Relaxed structures from a DFT study of these cases:
- a 2-atom Co cluster on Al(111)
- a single Co adatom on Al(111)
- a 3-atom Co cluster on Al(111)
- a 4-atom Co cluster on Al(111)
- a 5-atom Co cluster on Al(111)
- a 6-atom Co cluster on Al(111)

They can include metastable forms and reference structures, such as a clean host or a free molecule. Learned potentials proposed many of the starting structures, and made any amorphous part.

A slab (Al64Co, net moment 2.2 μB), relaxed in r2SCAN+rVV10 with the first 32 atoms held:
65
Lattice="11.284 0 0 5.642 9.7722 0 0 0 25.4" pbc="T T F"
Al 1.41 0.814 2
Al 4.232 0.814 2
Al 7.052 0.814 2
Al 9.874 0.814 2
Al 2.821 3.257 2
Al 5.642 3.257 2
Al 8.463 3.257 2
Al 11.284 3.257 2
Al 4.232 5.7 2
Al 7.052 5.7 2
Al 9.874 5.7 2
Al 12.694 5.7 2
Al 5.642 8.143 2
Al 8.463 8.143 2
Al 11.284 8.143 2
Al 14.105 8.143 2
Al 2.821 1.629 4.303
Al 5.642 1.629 4.303
Al 8.463 1.629 4.303
Al 11.284 1.629 4.303
Al 4.232 4.072 4.303
Al 7.052 4.072 4.303
Al 9.874 4.072 4.303
Al 12.694 4.072 4.303
Al 5.642 6.515 4.303
Al 8.463 6.515 4.303
Al 11.284 6.515 4.303
Al 14.105 6.515 4.303
Al 7.052 8.958 4.303
Al 9.874 8.958 4.303
Al 12.694 8.958 4.303
Al 15.516 8.958 4.303
Al 2.828 0.017 6.583
Al 5.638 0.018 6.583
Al 8.468 0.01 6.607
Al 11.282 0.011 6.607
Al 9.875 2.409 6.617
Al 4.233 2.476 6.596
Al 7.051 2.458 6.596
Al 12.7 2.458 6.597
Al 5.636 4.919 6.623
Al 8.474 4.869 6.589
Al 11.274 4.868 6.589
Al 14.113 4.918 6.623
Al 7.085 7.314 6.557
Al 9.874 7.33 6.579
Al 12.664 7.314 6.557
Al 15.517 7.34 6.609
Al 5.88 8.154 8.82
Al 13.873 8.15 8.821
Al 7.004 0.848 8.905
Al 1.462 0.852 8.909
Al 4.233 0.86 8.899
Al 8.485 3.182 8.927
Al 11.263 3.183 8.928
Al 2.834 3.319 8.927
Al 5.633 3.318 8.924
Al 7.122 5.662 8.906
Al 9.873 5.657 8.905
Al 12.625 5.66 8.905
Al 8.537 8.147 8.892
Al 11.214 8.147 8.892
Al 9.875 0.624 9.082
Al 4.233 5.829 9.054
Co 15.52 7.929 10.434

A slab (Al64Co, net moment 2.2 μB), relaxed in r2SCAN+rVV10 with the first 32 atoms held:
65
Lattice="11.284 0 0 5.642 9.7722 0 0 0 25.4" pbc="T T F"
Al 1.41 0.814 2
Al 4.232 0.814 2
Al 7.052 0.814 2
Al 9.874 0.814 2
Al 2.821 3.257 2
Al 5.642 3.257 2
Al 8.463 3.257 2
Al 11.284 3.257 2
Al 4.232 5.7 2
Al 7.052 5.7 2
Al 9.874 5.7 2
Al 12.694 5.7 2
Al 5.642 8.143 2
Al 8.463 8.143 2
Al 11.284 8.143 2
Al 14.105 8.143 2
Al 2.821 1.629 4.303
Al 5.642 1.629 4.303
Al 8.463 1.629 4.303
Al 11.284 1.629 4.303
Al 4.232 4.072 4.303
Al 7.052 4.072 4.303
Al 9.874 4.072 4.303
Al 12.694 4.072 4.303
Al 5.642 6.515 4.303
Al 8.463 6.515 4.303
Al 11.284 6.515 4.303
Al 14.105 6.515 4.303
Al 7.052 8.958 4.303
Al 9.874 8.958 4.303
Al 12.694 8.958 4.303
Al 15.516 8.958 4.303
Al 2.813 0.031 6.625
Al 11.29 0.031 6.625
Al 4.262 2.426 6.56
Al 7.052 2.441 6.579
Al 9.843 2.426 6.56
Al 12.694 2.453 6.617
Al 5.646 4.9 6.583
Al 8.458 4.9 6.583
Al 11.287 4.894 6.614
Al 14.101 4.893 6.614
Al 9.87 7.342 6.599
Al 12.694 7.293 6.619
Al 15.518 7.342 6.599
Al 7.052 7.359 6.595
Al 11.294 9.752 6.589
Al 14.094 9.752 6.588
Al 3.055 3.265 8.83
Al 11.049 3.266 8.83
Al 4.299 0.774 8.905
Al 7.052 0.77 8.905
Al 9.806 0.775 8.907
Al 5.713 3.259 8.892
Al 8.391 3.258 8.892
Al 4.281 5.732 8.909
Al 7.052 5.742 8.896
Al 9.823 5.733 8.91
Al 11.304 8.068 8.93
Al 14.084 8.068 8.93
Al 5.652 8.2 8.925
Al 8.452 8.201 8.925
Al 1.409 0.937 9.066
Al 12.694 5.509 9.1
Co 12.694 3.03 10.441

A slab (Al64Co, net moment 0.9 μB), relaxed in RPBE with the first 32 atoms held:
65
Lattice="11.4993 0 0 5.7497 9.9587 0 0 0 25.8846" pbc="T T F"
Al 1.437 0.83 2.038
Al 4.313 0.83 2.038
Al 7.187 0.83 2.038
Al 10.062 0.83 2.038
Al 2.875 3.319 2.038
Al 5.75 3.319 2.038
Al 8.624 3.319 2.038
Al 11.499 3.319 2.038
Al 4.313 5.809 2.038
Al 7.187 5.809 2.038
Al 10.062 5.809 2.038
Al 12.936 5.809 2.038
Al 5.75 8.298 2.038
Al 8.625 8.298 2.038
Al 11.499 8.298 2.038
Al 14.374 8.298 2.038
Al 2.875 1.66 4.385
Al 5.75 1.66 4.385
Al 8.625 1.66 4.385
Al 11.499 1.66 4.385
Al 4.313 4.15 4.385
Al 7.187 4.15 4.385
Al 10.062 4.15 4.385
Al 12.936 4.15 4.385
Al 5.75 6.639 4.385
Al 8.625 6.639 4.385
Al 11.499 6.639 4.385
Al 14.374 6.639 4.385
Al 7.187 9.129 4.385
Al 10.062 9.129 4.385
Al 12.936 9.129 4.385
Al 15.812 9.129 4.385
Al 2.862 0.044 6.737
Al 11.512 0.044 6.738
Al 4.341 2.472 6.662
Al 7.187 2.486 6.666
Al 10.033 2.472 6.662
Al 12.937 2.506 6.727
Al 5.758 4.998 6.672
Al 8.616 4.998 6.672
Al 11.504 4.99 6.732
Al 14.369 4.99 6.731
Al 12.937 7.426 6.715
Al 7.187 7.512 6.691
Al 10.055 7.487 6.692
Al 15.819 7.487 6.692
Al 11.51 9.936 6.685
Al 14.364 9.936 6.684
Al 4.398 0.77 9.04
Al 7.187 0.783 9.029
Al 9.976 0.77 9.04
Al 3.172 3.319 8.985
Al 5.844 3.327 9.012
Al 8.53 3.327 9.012
Al 11.202 3.319 8.986
Al 4.377 5.854 9.031
Al 7.187 5.865 9.016
Al 9.997 5.854 9.031
Al 11.527 8.194 9.057
Al 14.346 8.194 9.057
Al 5.769 8.377 9.059
Al 8.605 8.377 9.059
Al 1.437 1.032 9.273
Al 12.937 5.514 9.342
Co 12.937 3.209 10.431

A slab (Al64Co2, net moment 3.5 μB), relaxed in r2SCAN+rVV10 with the first 32 atoms held:
66
Lattice="11.284 0 0 5.642 9.7722 0 0 0 25.4" pbc="T T F"
Al 1.41 0.814 2
Al 4.232 0.814 2
Al 7.052 0.814 2
Al 9.874 0.814 2
Al 2.821 3.257 2
Al 5.642 3.257 2
Al 8.463 3.257 2
Al 11.284 3.257 2
Al 4.232 5.7 2
Al 7.052 5.7 2
Al 9.874 5.7 2
Al 12.694 5.7 2
Al 5.642 8.143 2
Al 8.463 8.143 2
Al 11.284 8.143 2
Al 14.105 8.143 2
Al 2.821 1.629 4.303
Al 5.642 1.629 4.303
Al 8.463 1.629 4.303
Al 11.284 1.629 4.303
Al 4.232 4.072 4.303
Al 7.052 4.072 4.303
Al 9.874 4.072 4.303
Al 12.694 4.072 4.303
Al 5.642 6.515 4.303
Al 8.463 6.515 4.303
Al 11.284 6.515 4.303
Al 14.105 6.515 4.303
Al 7.052 8.958 4.303
Al 9.874 8.958 4.303
Al 12.694 8.958 4.303
Al 15.516 8.958 4.303
Al 14.065 4.855 6.549
Al 15.526 7.408 6.536
Al 5.656 0.01 6.599
Al 8.453 0.034 6.591
Al 9.876 2.429 6.587
Al 12.674 2.417 6.585
Al 7.032 2.476 6.62
Al 5.643 4.876 6.609
Al 8.489 4.872 6.581
Al 11.302 4.878 6.623
Al 7.061 7.327 6.62
Al 9.905 7.323 6.581
Al 12.716 7.316 6.623
Al 5.654 9.752 6.615
Al 8.478 9.763 6.584
Al 4.246 2.46 6.652
Al 4.093 5.9 8.635
Al 1.382 0.68 8.919
Al 4.249 0.79 8.917
Al 9.874 0.777 8.916
Al 6.985 0.931 8.936
Al 2.699 3.045 8.894
Al 8.459 3.237 8.901
Al 11.229 3.182 8.91
Al 7.234 5.7 8.879
Al 9.963 5.676 8.912
Al 8.541 8.13 8.891
Al 11.321 8.134 8.911
Al 14.055 8.268 8.91
Al 12.71 5.633 9.077
Al 5.679 8.047 9.115
Al 5.436 3.526 9.304
Co 3.373 4.652 10.412
Co 5.514 5.8 10.463

A slab (Al64Co2), relaxed in r2SCAN+rVV10 with the first 32 atoms held:
66
Lattice="11.284 0 0 5.642 9.7722 0 0 0 25.4" pbc="T T F"
Al 1.41 0.814 2
Al 4.232 0.814 2
Al 7.052 0.814 2
Al 9.874 0.814 2
Al 2.821 3.257 2
Al 5.642 3.257 2
Al 8.463 3.257 2
Al 11.284 3.257 2
Al 4.232 5.7 2
Al 7.052 5.7 2
Al 9.874 5.7 2
Al 12.694 5.7 2
Al 5.642 8.143 2
Al 8.463 8.143 2
Al 11.284 8.143 2
Al 14.105 8.143 2
Al 2.821 1.629 4.303
Al 5.642 1.629 4.303
Al 8.463 1.629 4.303
Al 11.284 1.629 4.303
Al 4.232 4.072 4.303
Al 7.052 4.072 4.303
Al 9.874 4.072 4.303
Al 12.694 4.072 4.303
Al 5.642 6.515 4.303
Al 8.463 6.515 4.303
Al 11.284 6.515 4.303
Al 14.105 6.515 4.303
Al 7.052 8.958 4.303
Al 9.874 8.958 4.303
Al 12.694 8.958 4.303
Al 15.516 8.958 4.303
Al 4.264 2.423 6.489
Al 5.67 4.85 6.545
Al 14.134 4.951 6.54
Al 4.285 7.319 6.474
Al 12.639 7.266 6.466
Al 2.776 0 6.568
Al 11.234 0.075 6.596
Al 7.097 2.399 6.591
Al 9.85 2.424 6.619
Al 11.25 4.808 6.584
Al 8.467 4.942 6.576
Al 9.899 7.349 6.581
Al 7.035 7.396 6.594
Al 5.594 0.004 6.658
Al 1.51 2.504 7.021
Al 14.033 9.564 6.999
Co 14.08 7.321 8.309
Co 3.379 3.517 8.362
Al 11.682 7.978 8.842
Al 3.922 1.143 8.861
Al 5.654 3.324 8.874
Al 8.312 3.479 8.904
Al 12.843 5.287 8.857
Al 4.3 5.63 8.885
Al 9.908 5.806 8.889
Al 7.022 5.9 8.859
Al 5.066 8.211 8.875
Al 8.578 8.25 8.865
Al 1.06 0.542 9.094
Al 6.759 0.936 9.061
Al 9.579 1.057 9.114
Al 10.957 3.317 9.098
Al 2.024 2.779 10.072
Al 13.907 8.812 10.094

A slab (Al64Co2, net moment 2.3 μB), relaxed in RPBE with the first 32 atoms held:
66
Lattice="11.4993 0 0 5.7497 9.9587 0 0 0 25.8846" pbc="T T F"
Al 1.437 0.83 2.038
Al 4.313 0.83 2.038
Al 7.187 0.83 2.038
Al 10.062 0.83 2.038
Al 2.875 3.319 2.038
Al 5.75 3.319 2.038
Al 8.624 3.319 2.038
Al 11.499 3.319 2.038
Al 4.313 5.809 2.038
Al 7.187 5.809 2.038
Al 10.062 5.809 2.038
Al 12.936 5.809 2.038
Al 5.75 8.298 2.038
Al 8.625 8.298 2.038
Al 11.499 8.298 2.038
Al 14.374 8.298 2.038
Al 2.875 1.66 4.385
Al 5.75 1.66 4.385
Al 8.625 1.66 4.385
Al 11.499 1.66 4.385
Al 4.313 4.15 4.385
Al 7.187 4.15 4.385
Al 10.062 4.15 4.385
Al 12.936 4.15 4.385
Al 5.75 6.639 4.385
Al 8.625 6.639 4.385
Al 11.499 6.639 4.385
Al 14.374 6.639 4.385
Al 7.187 9.129 4.385
Al 10.062 9.129 4.385
Al 12.936 9.129 4.385
Al 15.812 9.129 4.385
Al 14.321 4.935 6.65
Al 15.825 7.574 6.631
Al 5.763 0.011 6.696
Al 8.607 0.04 6.684
Al 7.159 2.528 6.715
Al 10.058 2.483 6.685
Al 12.917 2.463 6.699
Al 5.75 4.961 6.716
Al 8.64 4.973 6.694
Al 11.515 4.97 6.732
Al 12.963 7.441 6.727
Al 7.183 7.466 6.744
Al 10.093 7.457 6.677
Al 5.766 9.941 6.712
Al 8.638 9.947 6.683
Al 4.326 2.512 6.773
Al 4.15 6.041 8.728
Al 4.33 0.803 9.049
Al 10.068 0.774 9.043
Al 11.437 3.239 9.049
Al 8.613 3.288 9.03
Al 10.156 5.782 9.048
Al 8.702 8.281 9.022
Al 11.543 8.274 9.036
Al 14.313 8.437 9.04
Al 1.401 0.682 9.054
Al 7.106 0.958 9.062
Al 2.755 3.092 9.073
Al 7.371 5.793 9.068
Al 12.963 5.711 9.292
Al 5.79 8.18 9.356
Al 5.519 3.636 9.566
Co 3.45 4.785 10.51
Co 5.564 5.944 10.55

A slab (Al64Co3, net moment 4.9 μB), relaxed in r2SCAN+rVV10 with the first 32 atoms held:
67
Lattice="11.284 0 0 5.642 9.7722 0 0 0 25.4" pbc="T T F"
Al 1.41 0.814 2
Al 4.232 0.814 2
Al 7.052 0.814 2
Al 9.874 0.814 2
Al 2.821 3.257 2
Al 5.642 3.257 2
Al 8.463 3.257 2
Al 11.284 3.257 2
Al 4.232 5.7 2
Al 7.052 5.7 2
Al 9.874 5.7 2
Al 12.694 5.7 2
Al 5.642 8.143 2
Al 8.463 8.143 2
Al 11.284 8.143 2
Al 14.105 8.143 2
Al 2.821 1.629 4.303
Al 5.642 1.629 4.303
Al 8.463 1.629 4.303
Al 11.284 1.629 4.303
Al 4.232 4.072 4.303
Al 7.052 4.072 4.303
Al 9.874 4.072 4.303
Al 12.694 4.072 4.303
Al 5.642 6.515 4.303
Al 8.463 6.515 4.303
Al 11.284 6.515 4.303
Al 14.105 6.515 4.303
Al 7.052 8.958 4.303
Al 9.874 8.958 4.303
Al 12.694 8.958 4.303
Al 15.516 8.958 4.303
Al 8.475 0.067 6.543
Al 4.284 7.286 6.543
Al 12.63 7.306 6.543
Al 11.27 0.003 6.64
Al 9.866 2.423 6.626
Al 12.684 2.431 6.588
Al 4.226 2.458 6.588
Al 7.044 2.484 6.587
Al 2.83 4.897 6.64
Al 5.629 4.902 6.627
Al 8.463 4.886 6.59
Al 11.252 4.858 6.587
Al 7.092 7.316 6.586
Al 9.894 7.333 6.626
Al 8.478 9.77 6.587
Al 11.289 9.758 6.641
Al 14.104 8.143 8.541
Al 1.434 0.806 8.909
Al 4.228 0.839 8.909
Al 6.956 0.996 8.868
Al 11.218 3.127 8.929
Al 2.802 3.242 8.909
Al 8.457 3.28 8.912
Al 5.563 3.379 8.93
Al 12.584 5.525 8.866
Al 7.075 5.694 8.913
Al 9.856 5.684 8.912
Al 5.851 8.136 8.866
Al 8.609 8.152 8.929
Al 9.826 0.661 9.32
Al 4.124 5.817 9.318
Al 11.44 8.178 9.321
Co 13.383 7.023 10.501
Co 15.437 8.077 10.5
Co 13.496 9.327 10.504

A slab (Al64Co3, net moment 3.2 μB), relaxed in r2SCAN+rVV10 with the first 32 atoms held:
67
Lattice="11.284 0 0 5.642 9.7722 0 0 0 25.4" pbc="T T F"
Al 1.41 0.814 2
Al 4.232 0.814 2
Al 7.052 0.814 2
Al 9.874 0.814 2
Al 2.821 3.257 2
Al 5.642 3.257 2
Al 8.463 3.257 2
Al 11.284 3.257 2
Al 4.232 5.7 2
Al 7.052 5.7 2
Al 9.874 5.7 2
Al 12.694 5.7 2
Al 5.642 8.143 2
Al 8.463 8.143 2
Al 11.284 8.143 2
Al 14.105 8.143 2
Al 2.821 1.629 4.303
Al 5.642 1.629 4.303
Al 8.463 1.629 4.303
Al 11.284 1.629 4.303
Al 4.232 4.072 4.303
Al 7.052 4.072 4.303
Al 9.874 4.072 4.303
Al 12.694 4.072 4.303
Al 5.642 6.515 4.303
Al 8.463 6.515 4.303
Al 11.284 6.515 4.303
Al 14.105 6.515 4.303
Al 7.052 8.958 4.303
Al 9.874 8.958 4.303
Al 12.694 8.958 4.303
Al 15.516 8.958 4.303
Al 1.514 2.313 6.491
Al 11.26 5.022 6.546
Al 12.688 7.401 6.498
Al 5.646 0.003 6.581
Al 8.505 0.041 6.627
Al 4.226 2.427 6.624
Al 7.064 2.461 6.615
Al 9.898 2.468 6.584
Al 5.53 4.887 6.601
Al 14.013 4.864 6.638
Al 7.002 7.307 6.6
Al 9.831 7.324 6.568
Al 15.49 7.327 6.58
Al 8.482 9.705 6.597
Al 0 0.002 6.665
Al 8.452 4.922 6.662
Co 12.67 5.98 8.406
Al 11.613 3.331 8.484
Al 11.333 7.989 8.849
Al 14.028 8.091 8.84
Al 4.346 0.596 8.926
Al 7.094 0.766 8.899
Al 5.586 3.179 8.915
Al 6.775 5.659 8.913
Al 8.534 7.815 8.937
Al 5.472 8.068 8.926
Al 1.573 0.426 8.991
Al 8.314 3.354 8.962
Al 3.819 5.546 9.032
Al 10.006 1.054 9.215
Al 2.927 2.93 9.155
Al 10.258 5.504 9.252
Co 12.694 4.53 10.163
Co 10.216 3.272 10.282
Al 12.194 2.173 10.838

A slab (Al64Co3, net moment 4.1 μB), relaxed in RPBE with the first 32 atoms held:
67
Lattice="11.4993 0 0 5.7497 9.9587 0 0 0 25.8846" pbc="T T F"
Al 1.437 0.83 2.038
Al 4.313 0.83 2.038
Al 7.187 0.83 2.038
Al 10.062 0.83 2.038
Al 2.875 3.319 2.038
Al 5.75 3.319 2.038
Al 8.624 3.319 2.038
Al 11.499 3.319 2.038
Al 4.313 5.809 2.038
Al 7.187 5.809 2.038
Al 10.062 5.809 2.038
Al 12.936 5.809 2.038
Al 5.75 8.298 2.038
Al 8.625 8.298 2.038
Al 11.499 8.298 2.038
Al 14.374 8.298 2.038
Al 2.875 1.66 4.385
Al 5.75 1.66 4.385
Al 8.625 1.66 4.385
Al 11.499 1.66 4.385
Al 4.313 4.15 4.385
Al 7.187 4.15 4.385
Al 10.062 4.15 4.385
Al 12.936 4.15 4.385
Al 5.75 6.639 4.385
Al 8.625 6.639 4.385
Al 11.499 6.639 4.385
Al 14.374 6.639 4.385
Al 7.187 9.129 4.385
Al 10.062 9.129 4.385
Al 12.936 9.129 4.385
Al 15.812 9.129 4.385
Al 8.643 0.074 6.657
Al 4.307 2.509 6.688
Al 7.178 2.529 6.695
Al 10.056 2.47 6.721
Al 12.923 2.476 6.688
Al 5.736 4.995 6.721
Al 8.625 4.979 6.688
Al 11.47 4.952 6.695
Al 4.367 7.416 6.658
Al 12.863 7.448 6.658
Al 7.226 7.457 6.695
Al 10.082 7.474 6.721
Al 8.644 9.954 6.688
Al 11.479 0 6.752
Al 2.885 4.997 6.752
Al 11.51 9.941 6.752
Al 14.374 8.299 8.687
Al 1.462 0.816 9.044
Al 4.313 0.858 9.044
Al 7.08 1.026 9.027
Al 2.851 3.306 9.044
Al 12.821 5.619 9.027
Al 5.973 8.295 9.027
Al 11.418 3.166 9.064
Al 8.617 3.338 9.05
Al 5.657 3.467 9.064
Al 7.207 5.807 9.05
Al 10.05 5.794 9.05
Al 8.798 8.306 9.064
Al 9.986 0.667 9.529
Al 4.209 5.958 9.529
Al 11.679 8.315 9.53
Co 13.672 7.128 10.64
Co 15.74 8.277 10.64
Co 13.711 9.493 10.64

A slab (Al64Co4, net moment 6.2 μB), relaxed in r2SCAN+rVV10 with the first 32 atoms held:
68
Lattice="11.284 0 0 5.642 9.7722 0 0 0 25.4" pbc="T T F"
Al 1.41 0.814 2
Al 4.232 0.814 2
Al 7.052 0.814 2
Al 9.874 0.814 2
Al 2.821 3.257 2
Al 5.642 3.257 2
Al 8.463 3.257 2
Al 11.284 3.257 2
Al 4.232 5.7 2
Al 7.052 5.7 2
Al 9.874 5.7 2
Al 12.694 5.7 2
Al 5.642 8.143 2
Al 8.463 8.143 2
Al 11.284 8.143 2
Al 14.105 8.143 2
Al 2.821 1.629 4.303
Al 5.642 1.629 4.303
Al 8.463 1.629 4.303
Al 11.284 1.629 4.303
Al 4.232 4.072 4.303
Al 7.052 4.072 4.303
Al 9.874 4.072 4.303
Al 12.694 4.072 4.303
Al 5.642 6.515 4.303
Al 8.463 6.515 4.303
Al 11.284 6.515 4.303
Al 14.105 6.515 4.303
Al 7.052 8.958 4.303
Al 9.874 8.958 4.303
Al 12.694 8.958 4.303
Al 15.516 8.958 4.303
Al 12.659 2.525 6.465
Al 6.995 2.433 6.616
Al 9.815 2.421 6.58
Al 8.415 4.875 6.569
Al 11.252 4.885 6.618
Al 14.077 4.966 6.553
Al 9.876 7.308 6.597
Al 12.683 7.307 6.582
Al 15.528 7.378 6.565
Al 8.499 9.732 6.59
Al 11.316 9.741 6.584
Al 14.114 9.761 6.578
Al 0.038 0.032 6.655
Al 4.212 2.417 6.657
Al 5.591 4.874 6.702
Al 7.023 7.355 6.728
Al 1.967 1.462 8.715
Al 7.106 0.656 8.892
Al 8.384 3.175 8.882
Al 11.072 3.161 8.912
Al 3.328 3.86 8.856
Al 9.861 5.551 8.892
Al 11.413 7.893 8.909
Al 14.106 8.082 8.869
Al 4.455 0.426 8.98
Al 9.758 0.773 8.956
Al 7.144 5.6 8.966
Al 4.605 6.193 8.992
Al 8.647 7.89 9.024
Al 12.626 5.525 9.136
Al 5.76 3.022 9.202
Al 6.082 8.678 9.262
Co 11.648 1.17 10.379
Co 3.683 2.113 10.397
Co 12.894 3.264 10.377
Co 8.104 9.757 10.415

A slab (Al64Co4, net moment 7 μB), relaxed in r2SCAN+rVV10 with the first 32 atoms held:
68
Lattice="11.284 0 0 5.642 9.7722 0 0 0 25.4" pbc="T T F"
Al 1.41 0.814 2
Al 4.232 0.814 2
Al 7.052 0.814 2
Al 9.874 0.814 2
Al 2.821 3.257 2
Al 5.642 3.257 2
Al 8.463 3.257 2
Al 11.284 3.257 2
Al 4.232 5.7 2
Al 7.052 5.7 2
Al 9.874 5.7 2
Al 12.694 5.7 2
Al 5.642 8.143 2
Al 8.463 8.143 2
Al 11.284 8.143 2
Al 14.105 8.143 2
Al 2.821 1.629 4.303
Al 5.642 1.629 4.303
Al 8.463 1.629 4.303
Al 11.284 1.629 4.303
Al 4.232 4.072 4.303
Al 7.052 4.072 4.303
Al 9.874 4.072 4.303
Al 12.694 4.072 4.303
Al 5.642 6.515 4.303
Al 8.463 6.515 4.303
Al 11.284 6.515 4.303
Al 14.105 6.515 4.303
Al 7.052 8.958 4.303
Al 9.874 8.958 4.303
Al 12.694 8.958 4.303
Al 15.516 8.958 4.303
Al 2.824 0.042 6.527
Al 7.019 7.307 6.528
Al 11.28 0.003 6.605
Al 4.238 2.449 6.603
Al 7.065 2.437 6.58
Al 9.885 2.432 6.615
Al 12.694 2.476 6.581
Al 5.64 4.878 6.603
Al 8.473 4.892 6.632
Al 11.285 4.891 6.613
Al 14.102 4.888 6.583
Al 9.922 7.301 6.555
Al 12.693 7.327 6.612
Al 15.489 7.314 6.581
Al 11.285 9.762 6.63
Al 14.122 9.77 6.615
Al 8.485 8.136 8.613
Al 1.436 0.949 8.845
Al 5.54 8.052 8.849
Al 7.094 0.815 8.908
Al 5.661 3.247 8.899
Al 8.484 3.225 8.909
Al 2.836 3.299 8.919
Al 11.289 3.296 8.911
Al 4.199 5.664 8.917
Al 12.693 5.701 8.944
Al 14.079 8.121 8.911
Al 9.902 0.8 9.043
Al 4.299 0.867 8.957
Al 7.036 5.617 8.955
Al 9.881 5.663 9.005
Al 11.33 8.157 8.997
Co 7.202 7.497 10.485
Co 8.392 9.572 10.487
Co 9.616 7.493 10.623
Co 6.035 9.546 10.635

A slab (Al64Co4, net moment 6.6 μB), relaxed in r2SCAN+rVV10 with the first 32 atoms held:
68
Lattice="11.284 0 0 5.642 9.7722 0 0 0 25.4" pbc="T T F"
Al 1.41 0.814 2
Al 4.232 0.814 2
Al 7.052 0.814 2
Al 9.874 0.814 2
Al 2.821 3.257 2
Al 5.642 3.257 2
Al 8.463 3.257 2
Al 11.284 3.257 2
Al 4.232 5.7 2
Al 7.052 5.7 2
Al 9.874 5.7 2
Al 12.694 5.7 2
Al 5.642 8.143 2
Al 8.463 8.143 2
Al 11.284 8.143 2
Al 14.105 8.143 2
Al 2.821 1.629 4.303
Al 5.642 1.629 4.303
Al 8.463 1.629 4.303
Al 11.284 1.629 4.303
Al 4.232 4.072 4.303
Al 7.052 4.072 4.303
Al 9.874 4.072 4.303
Al 12.694 4.072 4.303
Al 5.642 6.515 4.303
Al 8.463 6.515 4.303
Al 11.284 6.515 4.303
Al 14.105 6.515 4.303
Al 7.052 8.958 4.303
Al 9.874 8.958 4.303
Al 12.694 8.958 4.303
Al 15.516 8.958 4.303
Al 7.045 2.516 6.53
Al 11.229 9.73 6.533
Al 14.175 9.753 6.531
Al 11.265 -0.001 6.622
Al 9.883 2.433 6.628
Al 12.68 2.442 6.584
Al 4.237 2.453 6.628
Al 2.832 4.878 6.582
Al 5.651 4.869 6.63
Al 8.472 4.934 6.577
Al 11.294 4.905 6.582
Al 4.265 7.304 6.58
Al 7.048 7.326 6.585
Al 9.884 7.349 6.617
Al 12.684 7.339 6.638
Al 8.419 9.757 6.576
Al 7.061 0.826 8.53
Al 3.99 0.805 8.835
Al 8.601 3.461 8.831
Al 14.217 7.971 8.848
Al 1.245 0.815 8.932
Al 2.792 3.253 8.902
Al 11.303 3.287 8.905
Al 4.298 5.575 8.936
Al 7.069 5.715 8.916
Al 12.724 5.685 8.903
Al 9.972 5.846 8.926
Al 5.659 8.113 8.908
Al 8.431 8.13 8.903
Al 9.704 0.847 9.342
Al 5.681 3.13 9.287
Al 11.397 8.28 9.346
Co 5.678 0.791 10.448
Co 7.668 2.064 10.459
Co 13.397 9.434 10.486
Co 6.968 0.862 12.337

A slab (Al64Co4, net moment 6.4 μB), relaxed in r2SCAN+rVV10 with the first 32 atoms held:
68
Lattice="11.284 0 0 5.642 9.7722 0 0 0 25.4" pbc="T T F"
Al 1.41 0.814 2
Al 4.232 0.814 2
Al 7.052 0.814 2
Al 9.874 0.814 2
Al 2.821 3.257 2
Al 5.642 3.257 2
Al 8.463 3.257 2
Al 11.284 3.257 2
Al 4.232 5.7 2
Al 7.052 5.7 2
Al 9.874 5.7 2
Al 12.694 5.7 2
Al 5.642 8.143 2
Al 8.463 8.143 2
Al 11.284 8.143 2
Al 14.105 8.143 2
Al 2.821 1.629 4.303
Al 5.642 1.629 4.303
Al 8.463 1.629 4.303
Al 11.284 1.629 4.303
Al 4.232 4.072 4.303
Al 7.052 4.072 4.303
Al 9.874 4.072 4.303
Al 12.694 4.072 4.303
Al 5.642 6.515 4.303
Al 8.463 6.515 4.303
Al 11.284 6.515 4.303
Al 14.105 6.515 4.303
Al 7.052 8.958 4.303
Al 9.874 8.958 4.303
Al 12.694 8.958 4.303
Al 15.516 8.958 4.303
Al 5.657 0.07 6.527
Al 9.801 7.3 6.532
Al 12.751 7.293 6.535
Al 0.025 0.003 6.587
Al 8.463 0.011 6.635
Al 7.043 2.426 6.622
Al 9.868 2.435 6.586
Al 4.225 2.493 6.578
Al 12.691 2.464 6.581
Al 5.643 4.887 6.587
Al 8.425 4.855 6.577
Al 11.294 4.892 6.63
Al 14.095 4.91 6.623
Al 4.277 7.317 6.577
Al 7.07 7.327 6.616
Al 8.463 9.764 6.631
Al 11.267 8.141 8.53
Al 4.112 1.025 8.837
Al 9.737 5.485 8.839
Al 9.923 0.818 8.912
Al 1.408 0.855 8.909
Al 8.385 3.098 8.928
Al 11.268 3.248 8.912
Al 5.631 3.275 8.916
Al 2.737 3.405 8.922
Al 4.271 5.697 8.914
Al 7.031 5.675 8.911
Al 5.837 8.153 8.934
Al 14.382 8.153 8.853
Al 6.998 0.632 9.315
Al 12.594 5.841 9.269
Al 8.657 8.172 9.3
Co 12.661 8.082 10.408
Co 10.654 9.371 10.431
Co 10.58 6.935 10.451
Co 11.336 8.178 12.29
